Relaxed structures from a DFT study of an O vacancy near the interface of amorphous HfO2 on amorphous InGa3Zn2O8

They can include metastable forms and reference structures, such as a clean host or a free molecule. Learned potentials proposed many of the starting structures, and made any amorphous part.

A periodic cell (Ga30Hf40In10O159Zn20), relaxed in r2SCAN:
259
Lattice="11 0 0 0 11 0 0 0 25.96" pbc="T T T"
O 6.31 8.416 0.008
O 0.589 1.366 0.393
Ga 1.843 9.354 0.566
Ga 0.836 4.468 0.715
O 4.515 5.755 0.699
O 4.279 10.989 0.667
O 0.556 8.056 0.831
O 10.414 5.776 0.913
O 3.477 8.46 0.89
In 9.667 2.373 1.033
Zn 4.77 1.85 1.119
O 7.744 9.942 1.334
O 7.235 5.802 1.565
Zn 7.311 0.81 1.818
Zn 7.109 7.923 1.768
In 9.833 9.757 1.829
O 1.917 5.512 1.853
O 1.076 10.378 1.923
Ga 1.396 1.305 2.12
Zn 5.798 4.565 2.1
Ga 4.523 9.754 2.096
O 3.144 2.012 2.215
O 6.255 2.602 2.159
O 0.624 3.207 2.26
Ga 0.562 6.802 2.29
O 9.046 7.71 2.306
O 9.368 0.835 2.453
O 8.887 3.712 2.466
Ga 8.901 5.598 2.519
In 3.511 6.773 2.497
O 5.279 8.06 2.831
Zn 2.826 3.788 2.88
O 5.782 0.022 2.992
O 1.745 7.895 3.16
O 4.365 4.923 3.415
O 3.36 10.142 3.482
O 10.59 5.828 3.554
Zn 7.621 2.842 3.651
Ga 1.508 9.679 3.731
Zn 4.072 0.944 3.762
Ga 0.247 4.136 3.915
O 1.163 0.838 4.009
O 10.343 9.611 3.959
O 8.123 6.022 4.239
In 10.087 0.778 4.507
In 9.075 7.909 4.485
Ga 6.762 10.63 4.498
O 1.965 4.295 4.609
Ga 5.475 7.878 4.707
O 7.126 8.864 4.694
O 8.022 0.983 4.918
O 3.484 6.921 4.85
O 10.26 2.995 4.966
O 6.65 3.521 5.117
O 3.69 2.042 5.211
Ga 3.562 5.093 5.21
Ga 7.212 5.172 5.561
O 1.625 9.367 5.593
O 5.87 6.408 5.71
O 5.872 0.244 5.99
In 1.911 1.316 5.997
Ga 2.758 8.055 6.096
Zn 5.097 2.872 6.167
O 4.579 8.701 6.331
O 10.829 0.353 6.538
O 9.708 7.909 6.462
Zn 10.993 9.329 6.653
Ga 7.474 1.129 6.767
Ga 10.413 3.403 6.763
O 4.122 4.502 6.861
Ga 4.733 10.383 7.126
O 10.493 5.173 7.2
O 1.062 2.742 7.276
O 7.891 5.192 7.303
O 3.041 0.085 7.37
Zn 5.631 7.246 7.397
O 6.305 2.308 7.604
O 9.083 2.311 7.557
Ga 9.108 6.599 7.616
O 2.019 7.415 7.657
O 8.306 10.753 7.786
Zn 0.934 5.854 8.143
Ga 9.935 0.609 8.209
O 7.368 7.638 8.269
O 0.342 9.824 8.642
In 7.694 3.584 8.705
O 5.757 10.365 8.656
Ga 4.221 4.652 8.766
Ga 2.147 10.364 8.823
O 4.536 6.633 8.868
Ga 7.448 9.42 8.873
Zn 1.719 2.638 9.005
Zn 5.466 1.523 9.193
O 3.739 2.874 9.18
O 10.16 6.869 9.226
Ga 2.83 7.393 9.396
O 3.425 9.182 9.434
O 2.339 5.456 9.518
O 5.997 4.563 9.649
O 1.934 0.778 9.948
Ga 10.69 8.659 9.985
O 9.917 1.007 10.052
O 7.187 1.988 10.112
In 6.372 6.611 10.111
O 8.907 9.319 10.151
O 8.797 4.148 10.522
O 1.336 7.816 10.59
O 6.386 8.816 10.563
Ga 4.807 9.892 10.552
O 1.037 3.152 10.737
Ga 9.514 5.856 10.703
O 4.85 0.704 10.81
Ga 8.321 0.857 11.003
Zn 0.496 0.433 11.139
In 3.309 2.013 11.167
Ga 1.755 4.846 11.229
O 8.136 6.868 11.28
Zn 7.119 3.404 11.593
O 10.977 5.349 11.685
O 5.066 6.531 11.735
Ga 7.912 8.756 11.74
O 3.324 4.017 11.801
O 0.053 9.572 11.83
In 10.229 3.113 12.01
O 4.251 9.274 12.201
O 7.879 10.605 12.306
O 8.308 2.049 12.528
Ga 4.68 4.976 12.494
Ga 1.077 8.046 12.481
O 2.778 0.931 12.841
O 10.942 1.262 12.823
O 1.982 6.33 12.872
Zn 5.506 8.008 12.882
O 5.936 3.756 13.04
Zn 10.318 10.404 13.404
O 10.544 7.405 13.472
O 7.367 8.207 13.483
Zn 3.301 10.173 13.504
O 0.893 3.554 13.551
O 9.331 4.464 13.565
Hf 0.153 5.434 13.855
Hf 7.588 0.815 14.089
O 1.997 8.65 14.079
Hf 1.591 1.772 14.153
O 4.221 5.311 14.293
Zn 8.947 7.652 14.435
Hf 2.999 6.885 14.646
O 4.757 7.887 14.69
O 9.028 10.668 14.858
O 0.617 10.845 14.867
O 5.917 1.791 14.952
O 3.202 2.814 15.116
Hf 5.129 3.683 15.076
O 6.327 10.345 15.1
O 8.733 2.186 15.261
O 1.659 5.509 15.372
O 3.207 10.761 15.375
Hf 8.654 4.199 15.461
O 6.787 4.859 15.74
O 10.075 5.696 15.654
Hf 6.149 8.449 15.921
Hf 4.947 0.33 16.147
Hf 10.192 0.93 16.088
O 0.968 1.932 16.113
O 8.061 7.826 16.171
Hf 1.499 9.557 16.212
O 2.619 7.734 16.554
O 10.955 8.05 16.645
Hf 2.322 3.381 16.913
O 4.585 3.738 17.048
Hf 0.654 6.15 17.035
O 0.336 3.995 17.218
O 5.088 9.555 17.27
O 10.644 10.379 17.348
O 5.522 7.086 17.38
O 8.578 4.336 17.499
Hf 9.234 8.588 17.702
O 5.733 1.144 17.808
O 9.642 1.725 17.843
Hf 6.972 5.69 17.804
O 2.498 10.146 17.833
O 2.318 5.198 17.997
O 8.107 10.228 18.219
O 2.99 2.042 18.267
Hf 3.724 8.132 18.326
O 8.265 6.981 18.679
Hf 5.108 2.881 18.846
Hf 10.123 3.635 18.759
O 10.764 5.903 18.869
O 1.724 7.738 19.096
Hf 9.955 0.209 19.2
O 6.028 4.748 19.207
Hf 6.662 0.219 19.498
Hf 2.859 0.389 19.465
O 10.076 8.726 19.549
O 3.924 6.58 19.667
O 6.975 2.263 19.783
Hf 1.785 5.767 19.894
O 3.747 9.512 19.943
O 0.89 10.793 19.943
O 4.729 1.073 20.138
O 10.248 1.987 20.107
O 8.832 4.548 20.073
O 0.774 3.979 20.245
Hf 9.439 6.479 20.439
O 4.185 3.537 20.513
O 8.437 0.168 20.56
Hf 0.866 8.844 20.601
O 6.289 9.863 20.996
O 2.356 1.626 21.166
Hf 4.708 5.431 21.191
Hf 7.694 3.378 21.327
O 0.359 6.864 21.266
O 8.148 7.745 21.357
Hf 0.527 2.398 21.568
O 2.677 5.688 21.716
O 6.62 4.989 21.863
Hf 4.483 9.096 21.862
Hf 8.206 9.676 21.946
O 5.354 7.247 22.035
O 2.369 8.532 22.001
O 10.378 9.544 22.017
Hf 4.195 2.097 22.074
O 9.354 2.922 22.375
O 9.061 5.657 22.363
O 4.263 0.013 22.533
O 6.348 2.234 22.562
O 4.246 4.029 22.975
Hf 7.278 6.692 22.964
Hf 1.68 6.845 23.084
O 0.456 0.998 23.247
O 0.775 3.561 23.177
O 7.229 8.734 23.525
O 8.757 10.782 23.604
Hf 9.86 4.369 23.726
Hf 10.77 10.206 23.869
O 0.518 8.304 24.039
O 4.256 8.927 24.012
O 3.226 1.748 24.052
O 0.236 5.871 24.206
O 3.12 6.378 24.399
Hf 6.866 2.184 24.549
O 5.844 5.973 24.455
O 8.024 3.868 24.605
Hf 3.925 10.849 24.576
O 6.045 0.261 24.685
Hf 1.325 2.2 24.68
O 8.538 6.606 24.708
Hf 4.052 4.538 24.884
O 1.901 10.377 24.983
Hf 7.555 9.968 25.207
Hf 10.306 7.278 25.36
Hf 4.693 7.465 25.366
O 5.347 3.028 25.517
O 10.635 3.497 25.486
O 9.654 9.369 25.524
O 2.31 3.806 25.639
Zn 7.323 5.368 25.684
O 8.12 1.295 25.905

A periodic cell (Ga30Hf40In10O159Zn20), relaxed in r2SCAN:
259
Lattice="11 0 0 0 11 0 0 0 25.96" pbc="T T T"
O 6.232 8.424 0.018
Ga 0.84 4.836 0.163
O 0.635 1.341 0.365
Ga 1.787 9.358 0.548
O 4.493 5.736 0.737
O 4.265 10.986 0.661
O 10.259 5.827 0.929
O 0.457 8.099 0.852
O 3.416 8.451 0.912
Zn 4.771 1.88 0.983
In 9.75 2.43 1.087
O 7.698 9.964 1.307
Zn 7.29 0.852 1.705
O 1.812 5.508 1.651
O 7.169 5.842 1.678
Zn 7.062 7.96 1.764
In 9.787 9.79 1.811
O 1.052 10.377 1.941
Ga 1.408 1.291 2.12
O 6.216 2.616 2.132
Zn 5.695 4.57 2.059
Ga 4.491 9.764 2.087
O 3.158 2.029 2.177
Ga 0.498 6.77 2.257
O 8.994 7.764 2.335
O 0.587 3.03 2.376
O 9.344 0.848 2.46
O 8.896 3.72 2.542
Ga 8.877 5.61 2.518
In 3.455 6.756 2.462
Zn 2.618 3.843 2.688
O 5.219 8.066 2.855
O 5.767 0.051 2.974
O 1.704 7.845 3.152
O 4.232 4.891 3.372
O 10.576 5.796 3.546
O 3.346 10.155 3.487
Zn 7.545 2.872 3.611
Zn 4.05 1.005 3.703
Ga 1.503 9.654 3.73
Ga 0.15 4.067 3.879
O 10.305 9.623 3.969
O 1.172 0.752 4.067
O 8.158 6.034 4.281
In 10.082 0.784 4.494
In 9.047 7.938 4.486
Ga 6.739 10.639 4.46
O 1.886 4.274 4.555
Ga 5.439 7.865 4.71
O 7.089 8.874 4.692
O 8.019 0.955 4.933
O 3.466 6.887 4.877
O 10.231 2.96 5.026
O 6.603 3.538 5.101
Ga 3.461 5.035 5.163
O 3.678 1.969 5.265
Ga 7.208 5.174 5.551
O 1.615 9.309 5.594
O 5.888 6.422 5.722
O 5.862 0.232 5.97
In 1.902 1.229 6.018
Ga 2.753 8.014 6.127
Zn 5.061 2.885 6.176
O 4.57 8.678 6.344
O 9.728 7.89 6.451
O 10.809 0.316 6.552
Zn 0.006 9.308 6.681
Ga 7.451 1.094 6.76
Ga 10.442 3.391 6.797
O 4.072 4.515 6.842
Ga 4.742 10.366 7.112
O 1.055 2.644 7.309
O 10.535 5.139 7.29
O 7.935 5.178 7.273
O 3.033 0.004 7.395
Zn 5.655 7.222 7.418
O 6.311 2.308 7.576
O 9.088 2.306 7.566
Ga 9.117 6.604 7.62
O 2.037 7.421 7.714
O 8.31 10.744 7.782
Ga 9.923 0.622 8.206
O 7.402 7.636 8.239
Zn 0.929 5.87 8.278
O 5.777 10.389 8.615
In 7.692 3.591 8.676
O 0.393 9.809 8.659
Ga 4.208 4.654 8.779
O 4.548 6.644 8.891
Ga 7.446 9.411 8.862
Ga 2.198 10.326 8.9
Zn 1.768 2.652 9.018
Zn 5.467 1.515 9.181
O 3.77 2.857 9.15
O 10.203 6.892 9.208
Ga 2.851 7.38 9.453
O 6.014 4.611 9.592
O 2.369 5.456 9.6
O 3.462 9.167 9.583
O 1.947 0.769 9.967
O 9.911 0.998 10.039
Ga 10.721 8.684 10.016
O 7.18 2.031 10.088
O 8.948 9.321 10.133
In 6.329 6.635 10.194
O 8.868 4.153 10.444
O 6.431 8.83 10.496
O 1.338 7.83 10.606
Ga 9.56 5.865 10.679
Ga 4.865 9.878 10.687
O 4.838 0.7 10.789
O 1.137 3.138 10.76
Ga 8.313 0.92 11.023
Zn 0.491 0.439 11.142
In 3.308 1.994 11.208
O 8.154 6.852 11.192
Ga 1.847 4.801 11.415
Zn 7.211 3.463 11.542
O 3.546 4.024 11.693
O 10.981 5.323 11.692
Ga 7.962 8.793 11.7
O 5.083 6.691 11.875
O 0.089 9.602 11.866
In 10.266 3.146 12.022
O 7.724 10.668 12.231
O 4.521 9.368 12.405
O 8.338 2.101 12.509
Ga 4.733 5.069 12.531
Ga 1.138 8.04 12.502
O 10.962 1.287 12.811
O 2.115 6.324 12.828
O 2.793 0.925 12.919
O 6.244 4.136 12.974
Zn 5.698 8.059 13.21
O 1.279 3.713 13.331
O 10.593 7.406 13.415
O 7.603 8.232 13.397
Zn 10.368 10.411 13.474
Zn 3.454 10.22 13.643
O 9.705 4.201 13.815
Hf 0.255 5.518 13.877
Hf 7.426 0.809 14.101
Hf 1.542 1.923 14.098
O 2.104 8.619 14.074
O 4.309 5.246 14.382
Zn 8.926 7.444 14.557
O 5.732 2.03 14.706
Hf 3.185 6.926 14.721
O 8.939 10.681 14.761
Hf 5.761 4.026 15.04
O 4.927 7.947 14.992
O 0.555 10.827 15.05
O 6.135 10.614 15.274
O 8.461 2.135 15.359
O 1.669 5.663 15.373
O 3.017 2.419 15.484
O 3.307 10.566 15.542
O 7.347 5.073 15.591
O 10.083 5.953 15.623
O 0.363 2.228 15.743
Hf 9.148 4.083 15.82
Hf 9.949 0.853 16.135
Hf 4.611 0.981 16.107
O 7.965 7.893 16.186
Hf 1.558 9.464 16.158
Hf 6.178 8.868 16.443
O 2.695 7.665 16.611
O 10.996 8.11 16.712
O 5.412 3.977 17.03
Hf 1.834 2.991 17.129
O 10.969 4.128 17.068
Hf 0.693 6.207 17.088
O 10.196 10.396 17.515
O 5.965 1.222 17.597
O 5.49 7.197 17.572
O 8.442 4.275 17.728
Hf 6.864 5.628 17.806
Hf 9.156 8.511 17.763
O 9.5 1.84 17.927
O 3.519 1.884 17.873
O 4.956 9.728 17.921
O 7.531 9.732 17.927
O 2.181 10.044 17.909
O 2.19 4.817 18.025
Hf 3.684 8.091 18.437
O 1.079 1.734 18.492
O 8.254 6.843 18.7
Hf 5.275 2.851 18.782
Hf 10.079 3.62 18.902
O 10.765 5.766 18.928
O 1.657 7.509 19.008
Hf 6.43 10.978 19.223
Hf 10.093 0.446 19.289
Hf 2.702 0.485 19.289
O 6.127 4.752 19.444
O 10.13 8.434 19.568
O 3.831 6.443 19.665
O 6.917 2.108 19.775
Hf 1.764 5.604 19.922
O 4.644 0.935 19.972
O 3.28 9.419 20.098
O 0.795 10.795 20.202
O 8.393 10.916 20.186
O 0.714 3.845 20.321
O 8.915 4.461 20.32
O 4.207 3.45 20.434
Hf 9.456 6.494 20.46
Hf 0.965 8.771 20.525
O 6.157 9.764 20.911
O 2.389 1.588 21.087
Hf 4.712 5.347 21.186
Hf 7.512 3.318 21.259
O 0.393 6.78 21.285
O 8.059 7.702 21.331
Hf 0.569 2.196 21.456
O 2.643 5.586 21.746
Hf 8.104 9.651 21.813
Hf 4.381 9.065 21.861
O 10.269 9.463 21.943
Hf 4.197 2.022 22.005
O 6.603 4.952 22.002
O 5.273 7.202 22.012
O 2.279 8.439 22.147
O 6.201 2.151 22.5
O 9.107 5.75 22.519
O 4.244 10.976 22.525
O 8.698 2.778 22.819
O 4.222 3.978 22.907
Hf 7.215 6.718 22.968
O 0.46 3.424 23.071
Hf 1.621 6.767 23.079
O 0.431 0.907 23.199
O 7.116 8.763 23.456
O 8.666 10.762 23.499
Hf 9.692 4.3 23.763
Hf 10.665 10.142 23.751
O 3.161 1.712 24.005
O 0.338 8.201 23.985
O 4.243 8.924 24.017
Hf 7.093 2.204 24.387
O 3.08 6.353 24.413
O 0.277 5.774 24.482
O 5.769 5.974 24.472
Hf 1.259 2.169 24.63
Hf 3.917 10.86 24.559
O 6.066 0.321 24.701
Hf 4.128 4.483 24.791
O 8.379 6.765 24.779
O 8.019 3.969 24.932
O 1.904 10.299 24.949
Hf 7.485 9.949 25.142
O 5.423 3.005 25.397
O 2.307 3.817 25.45
Hf 10.168 7.343 25.386
Hf 4.605 7.459 25.361
O 10.647 3.484 25.487
O 9.596 9.427 25.502
Zn 7.225 5.488 25.776
O 8.205 1.328 25.883

A periodic cell (Ga30Hf40In10O159Zn20, charge +2), relaxed in r2SCAN:
259
Lattice="11 0 0 0 11 0 0 0 25.96" pbc="T T T"
O 6.25 8.343 0.009
Ga 0.809 4.736 0.178
O 0.637 1.298 0.443
Ga 1.783 9.309 0.567
O 4.462 5.701 0.709
O 4.245 10.943 0.697
O 0.471 8.017 0.819
O 10.262 5.734 0.875
O 3.423 8.412 0.891
Zn 4.742 1.804 1.145
In 9.782 2.384 1.114
O 7.692 9.926 1.296
O 7.21 5.704 1.511
O 1.802 5.462 1.639
Zn 7.058 7.854 1.746
Zn 7.308 0.803 1.768
In 9.775 9.735 1.827
Zn 5.705 4.529 2.04
O 1.036 10.309 1.956
Ga 4.5 9.714 2.112
Ga 1.397 1.246 2.188
O 6.225 2.574 2.173
Ga 0.498 6.717 2.244
O 3.136 1.979 2.259
O 8.974 7.691 2.286
O 0.586 3.022 2.382
O 9.345 0.791 2.47
O 8.891 3.662 2.545
Ga 8.855 5.543 2.492
In 3.444 6.72 2.453
Zn 2.619 3.815 2.707
O 5.242 8.01 2.824
O 5.758 0.005 2.997
O 1.695 7.794 3.141
O 4.245 4.876 3.355
O 10.539 5.771 3.522
O 3.342 10.086 3.503
Zn 7.55 2.831 3.652
Ga 1.488 9.596 3.731
Zn 4.03 0.921 3.789
Ga 0.151 4.055 3.892
O 10.28 9.564 3.962
O 1.154 0.716 4.073
O 8.078 6.003 4.211
In 10.068 0.745 4.505
O 1.887 4.302 4.55
In 9.029 7.878 4.465
Ga 6.74 10.616 4.492
Ga 5.434 7.84 4.698
O 7.086 8.848 4.688
O 8.012 0.955 4.931
O 3.491 6.898 4.858
O 10.24 2.941 5.034
O 6.597 3.514 5.127
Ga 3.475 5.042 5.155
O 3.647 1.961 5.292
Ga 7.193 5.157 5.555
O 1.596 9.294 5.584
O 5.89 6.417 5.735
O 5.858 0.254 5.976
In 1.867 1.224 6.036
Ga 2.767 8.028 6.111
Zn 5.044 2.869 6.196
O 4.574 8.695 6.33
O 9.713 7.877 6.43
O 10.794 0.307 6.537
Zn 10.993 9.296 6.675
Ga 7.46 1.127 6.768
Ga 10.425 3.392 6.805
O 4.069 4.521 6.833
Ga 4.731 10.382 7.112
O 1.018 2.621 7.343
O 10.527 5.144 7.279
O 7.935 5.182 7.27
O 3.017 0.006 7.392
Zn 5.66 7.259 7.409
O 6.311 2.323 7.6
O 9.074 2.312 7.578
Ga 9.11 6.609 7.617
O 2.026 7.46 7.692
O 8.315 10.768 7.788
Ga 9.941 0.626 8.216
Zn 0.923 5.908 8.23
O 7.401 7.655 8.251
O 5.773 10.406 8.608
In 7.691 3.614 8.706
O 0.376 9.873 8.653
Ga 4.231 4.693 8.758
O 4.548 6.68 8.88
Ga 7.443 9.443 8.854
Ga 2.192 10.37 8.915
Zn 1.779 2.691 9.026
Zn 5.497 1.517 9.188
O 3.775 2.906 9.153
O 10.196 6.921 9.196
Ga 2.849 7.424 9.419
O 6.02 4.656 9.587
O 2.361 5.507 9.557
O 3.459 9.202 9.578
O 1.974 0.815 9.99
Ga 10.713 8.723 9.995
O 9.929 1.052 10.055
O 7.18 2.083 10.142
O 8.951 9.371 10.128
In 6.361 6.679 10.161
O 8.863 4.189 10.487
O 6.437 8.877 10.499
O 1.33 7.885 10.576
Ga 9.566 5.903 10.679
Ga 4.858 9.902 10.684
O 4.847 0.722 10.785
O 1.153 3.195 10.778
Ga 8.33 0.963 11.025
Zn 0.51 0.512 11.157
In 3.359 2.068 11.189
O 8.171 6.9 11.208
Ga 1.855 4.903 11.335
Zn 7.24 3.498 11.629
O 3.511 4.106 11.69
O 0.017 5.385 11.67
Ga 7.967 8.842 11.682
O 0.105 9.678 11.846
O 5.149 6.732 11.86
In 10.323 3.178 12.01
O 7.74 10.721 12.246
O 4.492 9.383 12.4
O 8.415 2.124 12.546
Ga 4.747 5.123 12.493
Ga 1.155 8.129 12.47
O 2.104 6.423 12.805
O 0.099 1.37 12.877
O 2.956 1.062 12.968
O 6.11 4.026 13.018
Zn 5.704 8.099 13.195
O 1.263 3.776 13.445
O 10.607 7.492 13.391
O 7.595 8.324 13.386
Zn 10.416 10.465 13.462
Zn 3.487 10.297 13.646
O 9.638 4.34 13.694
Hf 0.257 5.593 13.831
Hf 7.529 0.843 14.096
Hf 1.691 2.01 14.133
O 2.11 8.728 14.059
O 4.236 5.371 14.307
Zn 8.948 7.559 14.47
Hf 3.168 7.044 14.682
O 5.901 2.01 14.78
O 9.02 10.759 14.784
O 4.928 8.03 14.992
O 0.547 10.828 15.034
Hf 5.42 3.947 15.064
O 1.669 5.787 15.334
O 6.203 10.613 15.319
O 8.672 2.209 15.399
O 3.383 2.706 15.44
O 7.083 5.064 15.539
Hf 8.912 4.266 15.607
O 10.024 6.029 15.582
O 3.299 10.705 15.551
O 0.789 2.051 15.958
Hf 4.744 0.971 16.148
O 7.903 7.883 16.116
Hf 10.086 0.942 16.15
Hf 1.579 9.553 16.175
Hf 6.151 8.88 16.433
O 2.721 7.779 16.628
O 0.016 8.139 16.683
O 10.986 4.141 16.911
Hf 0.675 6.245 17.014
O 5.365 3.997 17.097
Hf 2.052 3.105 17.166
O 10.063 10.35 17.346
O 8.425 4.29 17.594
O 5.453 7.218 17.595
Hf 9.123 8.412 17.641
O 6.082 1.232 17.672
O 3.63 1.849 17.833
Hf 6.771 5.639 17.77
O 4.941 9.769 17.934
O 2.025 10.259 17.943
O 2.161 4.957 18.027
O 7.561 9.683 18.011
O 9.734 1.725 18.242
Hf 3.667 8.114 18.47
O 1.338 2.112 18.705
Hf 10.084 3.723 18.67
O 8.255 6.848 18.675
Hf 5.34 2.867 18.836
O 10.725 5.85 18.846
O 1.631 7.597 19.037
Hf 9.954 10.944 19.244
Hf 2.677 0.64 19.327
Hf 6.399 10.93 19.254
O 6.022 4.851 19.413
O 10.132 8.815 19.455
O 3.776 6.496 19.707
O 6.966 2.216 19.867
Hf 1.693 5.673 19.922
O 4.67 0.957 20.02
O 8.822 4.472 20.106
O 3.196 9.488 20.12
O 0.678 0.004 20.256
O 8.289 10.979 20.312
O 4.207 3.421 20.446
O 0.483 3.908 20.365
Hf 9.407 6.389 20.439
Hf 1.002 8.856 20.553
O 6.124 9.677 20.912
Hf 4.696 5.324 21.165
O 0.343 6.866 21.22
O 2.414 1.613 21.253
Hf 7.643 3.322 21.342
O 8.12 7.661 21.352
Hf 0.556 2.249 21.55
O 2.582 5.541 21.726
O 6.598 4.934 21.938
Hf 4.364 9.034 21.883
O 10.271 9.484 21.94
Hf 8.064 9.606 21.863
Hf 4.266 1.989 22.031
O 5.257 7.16 22.03
O 9.461 2.722 22.119
O 2.268 8.429 22.154
O 9.109 5.575 22.411
O 6.386 2.138 22.605
O 4.308 10.943 22.565
O 4.259 3.926 22.922
Hf 7.198 6.643 22.951
O 0.848 3.389 23.111
Hf 1.618 6.741 23.075
O 0.406 0.895 23.263
O 7.079 8.699 23.455
O 8.653 10.7 23.541
Hf 9.911 4.168 23.589
Hf 10.651 10.106 23.775
O 0.331 8.155 23.977
O 4.215 8.855 24.018
O 3.269 1.659 24.089
O 8.061 3.811 24.427
O 0.259 5.691 24.401
O 3.07 6.299 24.389
O 5.788 5.891 24.465
Hf 6.876 2.128 24.598
Hf 3.924 10.774 24.607
Hf 1.359 2.024 24.706
O 8.394 6.688 24.701
O 6.047 0.222 24.766
Hf 4.068 4.456 24.808
O 1.878 10.305 24.975
Hf 7.49 9.848 25.166
O 10.635 3.379 25.409
Hf 10.166 7.266 25.368
Hf 4.627 7.387 25.368
O 2.301 3.742 25.517
O 9.585 9.343 25.507
O 5.367 3.015 25.553
Zn 7.341 5.282 25.618
O 8.172 1.389 25.957
